Relaxed structures from a DFT study of these cases:
- bulk tetragonal (P4mm) KNbO3; stress-free
- bulk bcc V; stress-free
- a shorted capacitor of tetragonal (P4mm) KNbO3 (001) between V(001) electrodes; 17 cation planes thick, ending in NbO2, bcc V strained to fit the film, abrupt single-domain model

They can include metastable forms, forms that only their symmetry keeps from distorting, and reference structures, such as a clean host or a free molecule. Many lattices were held, and may come from another functional. Learned potentials proposed many of the starting structures, and made any amorphous part.

A periodic stack of film and electrode (8 K, 9 Nb, 26 O and 12 V atoms), relaxed in r2SCAN+rVV10 with its third lattice vector free:
55
Lattice="3.9696 0 0 0 3.9696 0 1.9848 0 44.1914" pbc="T T T"
O 1.985 0 1.885
O 3.97 1.985 1.885
Nb 1.985 1.985 2.002
O 1.985 1.985 3.895
K 3.97 0 3.972
O 1.985 0 5.921
O 3.97 1.985 5.921
Nb 1.985 1.985 6.039
O 1.985 1.985 7.93
K 3.97 0 8
O 1.985 0 9.956
O 3.97 1.985 9.956
Nb 1.985 1.985 10.074
K 3.97 0 12.034
O 1.985 1.985 11.964
O 1.985 0 13.989
O 3.97 1.985 13.988
Nb 1.985 1.985 14.106
O 1.985 1.985 15.996
K 3.97 0 16.066
O 1.985 0 18.019
O 3.97 1.985 18.019
Nb 1.985 1.985 18.137
O 1.985 1.985 20.027
K 3.97 0 20.096
O 1.985 0 22.05
O 3.97 1.985 22.049
Nb 1.985 1.985 22.166
K 3.97 0 24.125
O 1.985 1.985 24.056
O 1.985 0 26.088
O 3.97 1.985 26.088
Nb 1.985 1.985 26.189
K 3.97 0 28.137
O 1.985 1.985 28.086
O 1.985 0 30.17
Nb 1.985 1.985 30.201
O 3.97 1.985 30.169
V 1.985 0 32.132
V 3.97 1.985 32.127
V 1.985 1.985 33.586
V 3.97 0 33.755
V 3.97 1.985 35.236
V 1.985 0 35.267
V 3.97 0 36.887
V 1.985 1.985 36.93
V 1.985 0 38.409
V 3.97 1.985 38.556
V 3.97 0 40.031
V 1.985 1.985 40.037
O 3.97 0 42.006
O 1.985 1.985 42.01
Nb 3.97 1.985 42.123
O 3.97 1.985 44.056
K 1.985 0 44.173
